Relaxed crystal structures

YW4B (Cmcm), relaxed in r2SCAN:
{"group": "Cmcm", "cell": {"a": 3.191, "b": 39.044, "c": 3.173}, "sites": [["Y", "4c", 0, 0.2062, 0.25], ["W", "4c", 0, 0.0317, 0.25], ["W", "4c", 0, 0.1146, 0.25], ["W", "4c", 0, 0.3475, 0.25], ["W", "4c", 0, 0.4256, 0.25], ["B", "4c", 0, 0.487, 0.25]]}

YW4B (I-4m2), relaxed in r2SCAN:
{"group": "I-4m2", "cell": {"a": 3.175, "c": 233.445}, "sites": [["W", "4f", 0, 0.5, 0.0038], ["W", "4e", 0, 0, 0.0141], ["W", "4e", 0, 0, 0.5217], ["W", "4f", 0, 0.5, 0.032], ["W", "4f", 0, 0.5, 0.5396], ["W", "4e", 0, 0, 0.55], ["W", "4e", 0, 0, 0.0573], ["W", "4e", 0, 0, 0.5638], ["W", "4e", 0, 0, 0.0706], ["W", "4e", 0, 0, 0.5774], ["W", "4e", 0, 0, 0.0842], ["W", "4e", 0, 0, 0.591], ["W", "4e", 0, 0, 0.0977], ["W", "4e", 0, 0, 0.6045], ["W", "4e", 0, 0, 0.1113], ["W", "4e", 0, 0, 0.6181], ["W", "4e", 0, 0, 0.1248], ["W", "4e", 0, 0, 0.6316], ["W", "4e", 0, 0, 0.1384], ["W", "4e", 0, 0, 0.6452], ["W", "4e", 0, 0, 0.152], ["W", "4e", 0, 0, 0.6587], ["W", "4e", 0, 0, 0.1656], ["W", "4e", 0, 0, 0.672], ["Y", "4e", 0, 0, 0.1809], ["Y", "4e", 0, 0, 0.6945], ["Y", "4e", 0, 0, 0.2069], ["Y", "4e", 0, 0, 0.7191], ["Y", "4e", 0, 0, 0.2315], ["Y", "4e", 0, 0, 0.7438], ["B", "4f", 0, 0.5, 0.5067], ["B", "4e", 0, 0, 0.5112], ["B", "4e", 0, 0, 0.0246], ["B", "4f", 0, 0.5, 0.5291], ["B", "4f", 0, 0.5, 0.0425], ["B", "4e", 0, 0, 0.0469]]}

YW4B (Cm), relaxed in r2SCAN:
{"group": "Cm", "cell": {"a": 9.986, "b": 3.198, "c": 73.002, "beta": 88.96}, "sites": [["W", "2a", 0, 0, 0], ["W", "2a", 0.6891, 0, 0.0135], ["W", "2a", 0.3881, 0, 0.0266], ["W", "2a", 0.088, 0, 0.0408], ["W", "2a", 0.7867, 0, 0.0542], ["W", "2a", 0.484, 0, 0.0679], ["W", "2a", 0.1821, 0, 0.0816], ["W", "2a", 0.8802, 0, 0.0953], ["W", "2a", 0.5785, 0, 0.109], ["W", "2a", 0.2765, 0, 0.1227], ["W", "2a", -0.0252, 0, 0.1364], ["W", "2a", 0.673, 0, 0.1501], ["W", "2a", 0.3713, 0, 0.1638], ["W", "2a", 0.0695, 0, 0.1775], ["W", "2a", 0.7677, 0, 0.1912], ["W", "2a", 0.4659, 0, 0.2049], ["W", "2a", 0.1641, 0, 0.2186], ["W", "2a", 0.8623, 0, 0.2323], ["W", "2a", 0.5605, 0, 0.246], ["W", "2a", 0.2586, 0, 0.2597], ["W", "2a", -0.0432, 0, 0.2734], ["W", "2a", 0.655, 0, 0.2871], ["W", "2a", 0.3532, 0, 0.3009], ["W", "2a", 0.0513, 0, 0.3146], ["W", "2a", 0.7495, 0, 0.3283], ["W", "2a", 0.4477, 0, 0.342], ["W", "2a", 0.1459, 0, 0.3557], ["W", "2a", 0.8441, 0, 0.3694], ["W", "2a", 0.5423, 0, 0.3831], ["W", "2a", 0.2405, 0, 0.3968], ["W", "2a", -0.0613, 0, 0.4105], ["W", "2a", 0.6368, 0, 0.4242], ["W", "2a", 0.3351, 0, 0.4379], ["W", "2a", 0.0332, 0, 0.4516], ["W", "2a", 0.7313, 0, 0.4653], ["W", "2a", 0.4295, 0, 0.479], ["W", "2a", 0.1278, 0, 0.4927], ["W", "2a", 0.826, 0, 0.5064], ["W", "2a", 0.5241, 0, 0.5201], ["W", "2a", 0.2223, 0, 0.5338], ["W", "2a", -0.0795, 0, 0.5475], ["W", "2a", 0.6186, 0, 0.5611], ["W", "2a", 0.3167, 0, 0.5749], ["W", "2a", 0.0148, 0, 0.5887], ["W", "2a", 0.7126, 0, 0.6021], ["W", "2a", 0.4142, 0, 0.6159], ["W", "2a", 0.1089, 0, 0.6301], ["W", "2a", 0.8007, 0, 0.6419], ["Y", "2a", 0.4969, 0, 0.6652], ["Y", "2a", 0.1649, 0, 0.6983], ["Y", "2a", 0.8383, 0, 0.7296], ["Y", "2a", 0.5093, 0, 0.7612], ["Y", "2a", 0.1855, 0, 0.7922], ["Y", "2a", 0.8585, 0, 0.8249], ["Y", "2a", 0.6026, 0, 0.8542], ["Y", "2a", 0.3377, 0, 0.8836], ["Y", "2a", 0.0727, 0, 0.9071], ["Y", "2a", 0.8096, 0, 0.9311], ["Y", "2a", 0.546, 0, 0.9602], ["Y", "2a", 0.2905, 0, 0.9809], ["B", "2a", 0.2231, 0, 0.6622], ["B", "2a", 0.7828, 0, 0.6729], ["B", "2a", 0.8914, 0, 0.6932], ["B", "2a", 0.4454, 0, 0.7032], ["B", "2a", 0.5615, 0, 0.7246], ["B", "2a", 0.1163, 0, 0.7348], ["B", "2a", 0.2319, 0, 0.7559], ["B", "2a", 0.787, 0, 0.766], ["B", "2a", -0.0973, 0, 0.7876], ["B", "2a", 0.4562, 0, 0.7976], ["B", "2a", 0.5701, 0, 0.8178], ["B", "2a", 0.1178, 0, 0.8267]]}

YW4B (P6/mmm), relaxed in r2SCAN:
{"group": "P6/mmm", "cell": {"a": 5.506, "c": 7.758}, "sites": [["Y", "1a", 0, 0, 0], ["Y", "1b", 0, 0, 0.5], ["W", "2c", "1/3", "2/3", 0], ["W", "6i", 0.5, 0, 0.2885], ["B", "2d", "1/3", "2/3", 0.5]]}

YW4B (C2/m), relaxed in r2SCAN:
{"group": "C2/m", "cell": {"a": 9.995, "b": 3.195, "c": 73.554, "beta": 88.53}, "sites": [["W", "4i", 0.8487, 0, 0.0068], ["W", "4i", 0.5461, 0, 0.0204], ["W", "4i", 0.2435, 0, 0.034], ["W", "4i", 0.9409, 0, 0.0476], ["W", "4i", 0.6382, 0, 0.0612], ["W", "4i", 0.3356, 0, 0.0748], ["W", "4i", 0.0329, 0, 0.0884], ["W", "4i", 0.7303, 0, 0.102], ["W", "4i", 0.4277, 0, 0.1156], ["W", "4i", 0.1251, 0, 0.1292], ["W", "4i", 0.8224, 0, 0.1428], ["W", "4i", 0.5198, 0, 0.1564], ["W", "4i", 0.2173, 0, 0.17], ["W", "4i", 0.9147, 0, 0.1836], ["W", "4i", 0.612, 0, 0.1972], ["W", "4i", 0.3094, 0, 0.2108], ["W", "4i", 0.0068, 0, 0.2244], ["W", "4i", 0.7041, 0, 0.2379], ["W", "4i", 0.4014, 0, 0.2516], ["W", "4i", 0.0988, 0, 0.2653], ["W", "4i", 0.7958, 0, 0.2786], ["W", "4i", 0.4965, 0, 0.2923], ["W", "4i", 0.1906, 0, 0.3064], ["W", "4i", 0.8815, 0, 0.3181], ["Y", "4i", 0.5756, 0, 0.3413], ["Y", "4i", 0.2454, 0, 0.3739], ["Y", "4i", 0.9198, 0, 0.4061], ["Y", "4i", 0.6622, 0, 0.4352], ["Y", "4i", 0.3969, 0, 0.4648], ["Y", "4i", 0.1315, 0, 0.4891], ["B", "4i", 0.3024, 0, 0.3382], ["B", "4i", 0.8618, 0, 0.3488], ["B", "4i", 0.9676, 0, 0.3692], ["B", "4i", 0.5194, 0, 0.379], ["B", "4i", 0.6321, 0, 0.3992], ["B", "4i", 0.1789, 0, 0.4082]]}

YW4B (C2/m), relaxed in r2SCAN:
{"group": "C2/m", "cell": {"a": 9.986, "b": 3.189, "c": 74.639, "beta": 87.83}, "sites": [["W", "4i", 0.8481, 0, 0.0067], ["W", "4i", 0.5442, 0, 0.0201], ["W", "4i", 0.2404, 0, 0.0336], ["W", "4i", 0.9365, 0, 0.047], ["W", "4i", 0.6327, 0, 0.0604], ["W", "4i", 0.3288, 0, 0.0738], ["W", "4i", 0.025, 0, 0.0872], ["W", "4i", 0.7211, 0, 0.1007], ["W", "4i", 0.4173, 0, 0.1141], ["W", "4i", 0.1134, 0, 0.1275], ["W", "4i", 0.8095, 0, 0.1409], ["W", "4i", 0.5057, 0, 0.1543], ["W", "4i", 0.2019, 0, 0.1677], ["W", "4i", 0.8981, 0, 0.1812], ["W", "4i", 0.5941, 0, 0.1946], ["W", "4i", 0.2903, 0, 0.208], ["W", "4i", 0.9864, 0, 0.2215], ["W", "4i", 0.6825, 0, 0.2348], ["W", "4i", 0.3786, 0, 0.2483], ["W", "4i", 0.0747, 0, 0.2618], ["W", "4i", 0.7706, 0, 0.2749], ["W", "4i", 0.4699, 0, 0.2885], ["W", "4i", 0.1628, 0, 0.3024], ["W", "4i", 0.8522, 0, 0.314], ["Y", "4i", 0.5474, 0, 0.3365], ["Y", "4i", 0.2187, 0, 0.3701], ["Y", "4i", 0.959, 0, 0.3988], ["Y", "4i", 0.6893, 0, 0.4269], ["Y", "4i", 0.4195, 0, 0.455], ["Y", "4i", 0.16, 0, 0.4832], ["B", "4i", 0.2714, 0, 0.3339], ["B", "4i", 0.8256, 0, 0.3443], ["B", "4i", 0.936, 0, 0.3634], ["B", "4i", 0.4825, 0, 0.3716], ["B", "4i", 0.8952, 0, 0.4821], ["B", "4i", 0.4411, 0, 0.4907]]}

YW4B (C2/m), relaxed in r2SCAN:
{"group": "C2/m", "cell": {"a": 9.954, "b": 3.189, "c": 76.861, "beta": 86.04}, "sites": [["W", "4i", 0.8465, 0, 0.0065], ["W", "4i", 0.5394, 0, 0.0196], ["W", "4i", 0.2323, 0, 0.0327], ["W", "4i", 0.9253, 0, 0.0458], ["W", "4i", 0.6182, 0, 0.0588], ["W", "4i", 0.3111, 0, 0.0719], ["W", "4i", 0.004, 0, 0.085], ["W", "4i", 0.6969, 0, 0.098], ["W", "4i", 0.3899, 0, 0.1111], ["W", "4i", 0.0828, 0, 0.1242], ["W", "4i", 0.7757, 0, 0.1372], ["W", "4i", 0.4686, 0, 0.1503], ["W", "4i", 0.1617, 0, 0.1634], ["W", "4i", 0.8546, 0, 0.1765], ["W", "4i", 0.5475, 0, 0.1895], ["W", "4i", 0.2404, 0, 0.2026], ["W", "4i", 0.9333, 0, 0.2157], ["W", "4i", 0.6263, 0, 0.2287], ["W", "4i", 0.319, 0, 0.2418], ["W", "4i", 0.0118, 0, 0.255], ["W", "4i", 0.7046, 0, 0.2678], ["W", "4i", 0.4006, 0, 0.2808], ["W", "4i", 0.0887, 0, 0.2946], ["W", "4i", 0.7784, 0, 0.3056], ["Y", "4i", 0.4671, 0, 0.3286], ["Y", "4i", 0.1934, 0, 0.3602], ["Y", "4i", 0.931, 0, 0.3926], ["Y", "4i", 0.6653, 0, 0.424], ["Y", "4i", 0.4, 0, 0.4555], ["Y", "4i", 0.1365, 0, 0.4858], ["B", "4i", 0.1894, 0, 0.3249], ["B", "4i", 0.7313, 0, 0.3341], ["B", "4i", 0.66, 0, 0.3898], ["B", "4i", 0.2014, 0, 0.3949], ["B", "4i", 0.1292, 0, 0.4522], ["B", "4i", 0.6653, 0, 0.4582]]}

YW4B (Pmmn), relaxed in r2SCAN:
{"group": "Pmmn", "origin": 2, "cell": {"a": 3.215, "b": 3.161, "c": 116.635}, "sites": [["W", "2a", 0.25, 0.25, 0.0068], ["W", "2a", 0.25, 0.25, -0.0203], ["W", "2a", 0.25, 0.25, 0.0338], ["W", "2a", 0.25, 0.25, -0.0473], ["W", "2a", 0.25, 0.25, 0.0609], ["W", "2a", 0.25, 0.25, -0.0744], ["W", "2a", 0.25, 0.25, 0.0879], ["W", "2a", 0.25, 0.25, -0.1015], ["W", "2a", 0.25, 0.25, 0.115], ["W", "2a", 0.25, 0.25, -0.1285], ["W", "2a", 0.25, 0.25, 0.142], ["W", "2a", 0.25, 0.25, -0.1556], ["W", "2a", 0.25, 0.25, 0.1691], ["W", "2a", 0.25, 0.25, -0.1826], ["W", "2a", 0.25, 0.25, 0.1962], ["W", "2a", 0.25, 0.25, -0.2097], ["W", "2a", 0.25, 0.25, 0.2232], ["W", "2a", 0.25, 0.25, -0.2367], ["W", "2a", 0.25, 0.25, 0.2503], ["W", "2a", 0.25, 0.25, -0.2638], ["W", "2a", 0.25, 0.25, 0.2773], ["W", "2a", 0.25, 0.25, -0.2909], ["W", "2a", 0.25, 0.25, 0.304], ["W", "2a", 0.25, 0.25, -0.3185], ["Y", "2b", 0.25, 0.75, -0.3433], ["Y", "2b", 0.25, 0.75, 0.3728], ["Y", "2a", 0.25, 0.25, 0.4024], ["Y", "2a", 0.25, 0.25, -0.4311], ["Y", "2b", 0.25, 0.75, -0.4608], ["Y", "2b", 0.25, 0.75, 0.4879], ["B", "2a", 0.25, 0.25, 0.3251], ["B", "2b", 0.25, 0.75, 0.3324], ["B", "2b", 0.25, 0.75, -0.385], ["B", "2a", 0.25, 0.25, -0.3903], ["B", "2a", 0.25, 0.25, 0.4432], ["B", "2b", 0.25, 0.75, 0.4485]]}

YW4B (Pmmn), relaxed in r2SCAN:
{"group": "Pmmn", "origin": 2, "cell": {"a": 3.197, "b": 3.161, "c": 39.053}, "sites": [["W", "2a", 0.25, 0.25, 0.0202], ["W", "2a", 0.25, 0.25, -0.0607], ["W", "2a", 0.25, 0.25, 0.1012], ["W", "2a", 0.25, 0.25, -0.1417], ["W", "2a", 0.25, 0.25, 0.1821], ["W", "2a", 0.25, 0.25, -0.2228], ["W", "2a", 0.25, 0.25, 0.2621], ["W", "2a", 0.25, 0.25, -0.3054], ["Y", "2b", 0.25, 0.75, -0.3799], ["Y", "2b", 0.25, 0.75, 0.464], ["B", "2a", 0.25, 0.25, 0.3252], ["B", "2b", 0.25, 0.75, 0.347]]}

YW4B (P21/m), relaxed in r2SCAN:
{"group": "P2_1/m", "cell": {"a": 6.382, "b": 3.165, "c": 39.357, "beta": 89.42}, "sites": [["W", "2e", 0.1238, 0.25, 0.02], ["W", "2e", 0.6238, 0.25, 0.02], ["W", "2e", 0.1288, 0.25, -0.0603], ["W", "2e", 0.6287, 0.25, -0.0603], ["W", "2e", 0.1188, 0.25, 0.1004], ["W", "2e", 0.6188, 0.25, 0.1004], ["W", "2e", 0.1338, 0.25, -0.1406], ["W", "2e", 0.6338, 0.25, -0.1406], ["W", "2e", 0.1137, 0.25, 0.1807], ["W", "2e", 0.6138, 0.25, 0.1807], ["W", "2e", 0.1387, 0.25, -0.2211], ["W", "2e", 0.6388, 0.25, -0.2211], ["W", "2e", 0.1088, 0.25, 0.2601], ["W", "2e", 0.6088, 0.25, 0.26], ["W", "2e", 0.1438, 0.25, -0.3031], ["W", "2e", 0.644, 0.25, -0.3031], ["Y", "2e", 0.3516, 0.25, 0.377], ["Y", "2e", 0.8512, 0.25, 0.377], ["Y", "2e", 0.1008, 0.75, 0.4617], ["Y", "2e", 0.6016, 0.25, 0.464], ["B", "2e", 0.1048, 0.25, 0.3228], ["B", "2e", 0.605, 0.25, 0.3226], ["B", "2e", 0.1035, 0.75, 0.3444], ["B", "2e", 0.6036, 0.75, 0.3443]]}

YW4B (Pmmn), relaxed in r2SCAN:
{"group": "Pmmn", "origin": 2, "cell": {"a": 3.197, "b": 3.16, "c": 78.082}, "sites": [["W", "2a", 0.25, 0.25, 0.0113], ["B", "2a", 0.25, 0.25, -0.0208], ["B", "2b", 0.25, 0.75, -0.0318], ["Y", "2b", 0.25, 0.75, 0.0482], ["Y", "2b", 0.25, 0.75, -0.0902], ["Y", "2b", 0.25, 0.75, 0.1263], ["Y", "2b", 0.25, 0.75, -0.1683], ["B", "2b", 0.25, 0.75, 0.1848], ["B", "2a", 0.25, 0.25, 0.1957], ["W", "2a", 0.25, 0.25, -0.2055], ["W", "2a", 0.25, 0.25, 0.2272], ["W", "2a", 0.25, 0.25, -0.2469], ["W", "2a", 0.25, 0.25, 0.2672], ["W", "2a", 0.25, 0.25, -0.2874], ["W", "2a", 0.25, 0.25, 0.3077], ["W", "2a", 0.25, 0.25, -0.3279], ["W", "2a", 0.25, 0.25, 0.3482], ["W", "2a", 0.25, 0.25, -0.3684], ["W", "2a", 0.25, 0.25, 0.3887], ["W", "2a", 0.25, 0.25, -0.4089], ["W", "2a", 0.25, 0.25, 0.4292], ["W", "2a", 0.25, 0.25, -0.4494], ["W", "2a", 0.25, 0.25, 0.4696], ["W", "2a", 0.25, 0.25, -0.4899]]}

YW4B (P21/c), relaxed in r2SCAN:
{"group": "P2_1/a", "cell": {"a": 6.307, "b": 3.199, "c": 39.322, "beta": 89.55}, "sites": [["W", "4e", 0.124, 0.25, 0.0201], ["W", "4e", 0.128, 0.25, -0.0604], ["W", "4e", 0.12, 0.25, 0.1006], ["W", "4e", 0.132, 0.25, -0.1408], ["W", "4e", 0.116, 0.25, 0.181], ["W", "4e", 0.136, 0.25, -0.2214], ["W", "4e", 0.1121, 0.25, 0.2605], ["W", "4e", 0.1401, 0.2506, -0.3036], ["Y", "4e", 0.3937, 0.25, -0.3776], ["Y", "4e", 0.3586, 0.433, 0.4628], ["B", "4e", 0.1089, 0.25, 0.3232], ["B", "4e", 0.3579, 0.2509, 0.3448]]}
